Relaxed structures from a DFT study of Zr on Si's site next to interstitial H in SiO2 (P3221)

They can include metastable forms, forms that only their symmetry keeps from distorting, and reference structures, such as a clean host or a free molecule. Many lattices were held, and may come from another functional. Learned potentials proposed many of the starting structures, and made any amorphous part.

A supercell with the defect (1 H, 96 O, 47 Si and 1 Zr atoms, net moment 1 μB), relaxed in HSE06:
145
Lattice="-12.2981 4.2602 0 -2.4596 -12.7805 0 7.3788 4.2602 10.8321" pbc="T T T"
Si -5.984 -10.55 0.022
Si -8.53 -6.273 0.028
Si -3.638 -6.244 0.011
Si -11.022 -2.071 0.003
Si -13.528 -6.09 0.182
O -4.527 -10.25 0.64
O -7.072 -6.038 0.649
O -11.982 -5.944 0.633
O -4.63 -1.772 0.648
O -6.924 2.218 0.604
O -11.992 2.448 0.597
O -2.186 -5.997 0.659
O -9.576 -1.786 0.655
O -2.169 -2.56 1.119
O -7.097 -2.511 1.129
O -9.475 1.916 1.149
O -4.63 -6.778 1.171
O -9.559 -6.706 1.189
O -12.042 -2.548 1.16
O -4.465 1.676 1.214
O -2.086 -10.659 1.513
Si -11.024 -6.464 1.822
Si -6.076 -6.522 1.829
Si -1.183 -6.5 1.818
Si -8.542 -2.271 1.793
Si -3.602 -2.26 1.796
Si -5.948 1.837 1.816
Si -10.962 2.033 1.768
Si -3.635 -10.632 1.931
O -11.553 -7.848 2.449
O -9.048 -3.656 2.436
O -11.401 0.627 2.419
O -6.631 -7.881 2.487
O -1.763 -7.829 2.512
O -4.135 -3.6 2.509
O -6.46 0.483 2.513
O -1.643 0.721 2.494
O -1.027 -5.352 2.94
O -3.473 -1.107 2.914
O 1.336 -1.096 2.917
O -5.98 3.022 2.899
O -10.97 -5.353 2.987
O -5.996 -5.378 2.957
O -8.453 -1.154 2.953
O -3.755 -9.507 3.082
Si -7.601 -8.572 3.579
Si -9.973 -4.256 3.611
Si -5.093 -4.235 3.642
Si -0.067 -4.229 3.575
Si -7.505 -0.041 3.628
Si -2.582 0.034 3.609
Si -10.017 4.277 3.601
Si -2.69 -8.449 3.68
O -8.7 -7.518 4.123
O -0.989 -3.064 4.191
O -8.441 1.142 4.194
O -10.851 -3.099 4.293
O -6.068 -3.116 4.275
O -3.561 1.125 4.275
O 1.347 1.13 4.284
O -3.571 -7.303 4.369
O -9.028 -4.95 4.716
O -1.625 -0.584 4.748
O -9.086 3.61 4.739
O -1.719 -9.139 4.768
O 0.845 -4.853 4.752
O -4.19 -4.833 4.837
O -4.238 3.61 4.775
O -6.654 -0.639 4.855
Si -8.613 -6.397 5.284
Si 1.341 -6.225 5.432
Si -1.098 -1.968 5.371
Si -8.549 2.235 5.38
Si -3.67 2.251 5.427
Si 1.265 2.267 5.421
Si -3.668 -6.19 5.525
Si -6.079 -2.014 5.458
O -7.074 -6.391 5.736
O -4.593 -1.774 6.018
O -7.103 2.476 6.044
O -9.521 -1.721 6.121
O 0.342 -1.739 6.052
O -2.223 2.532 6.077
O 2.721 2.501 6.069
O -2.207 -5.949 6.157
O 0.285 -6.714 6.548
O -2.104 -2.482 6.509
O 2.754 -2.547 6.546
O -7.107 6 6.527
O -4.662 1.718 6.584
O 0.25 1.779 6.572
O -4.672 -6.715 6.679
O -7.049 -2.497 6.659
Si -6.243 -6.718 7.078
Si -1.153 -6.507 7.237
Si -3.571 -2.319 7.156
Si 1.321 -2.255 7.22
Si -6.126 1.944 7.213
Si -1.202 2.025 7.219
Si 3.752 1.999 7.203
Si -8.519 -2.248 7.276
O -4.189 4.646 7.743
O -1.653 -7.912 7.848
O -4.027 -3.719 7.757
O -6.653 0.558 7.84
O -9.044 -3.65 7.856
O 0.766 -3.602 7.917
O -1.712 0.641 7.857
O 3.263 0.62 7.872
O -6.578 -5.568 8.13
O -3.517 -1.203 8.338
O -1.033 -5.44 8.444
O 1.405 -1.136 8.375
O -6.089 3.018 8.417
O -1.105 3.144 8.379
O 3.839 3.123 8.354
O 3.825 -5.428 8.476
Si 2.339 -8.549 9.015
Si -2.614 -0.052 8.997
Si 2.318 0.014 9.03
Si -5.097 4.151 8.988
Si -0.146 4.27 9.007
Zr -5.34 -4.414 9.08
Si -0.103 -4.294 9.078
Si -7.559 0.022 9.065
O 3.793 -3.068 9.646
O 1.371 1.162 9.642
O -5.991 5.321 9.637
O -1.074 5.448 9.618
O 1.439 -7.395 9.685
O -3.556 1.038 9.71
O -1.13 -3.252 9.795
O -6.35 -3.066 10.031
H -2.68 -4.232 10.109
O -1.624 -0.68 10.112
O -4.148 3.553 10.148
O 0.84 -4.91 10.228
O 3.213 -0.592 10.228
O 0.77 3.646 10.183
O 5.714 3.568 10.16
O -3.533 -4.682 10.296
O -6.616 -0.47 10.28
Si 6.225 2.182 10.791
Si 1.297 2.263 10.819
Si -1.033 6.519 10.825
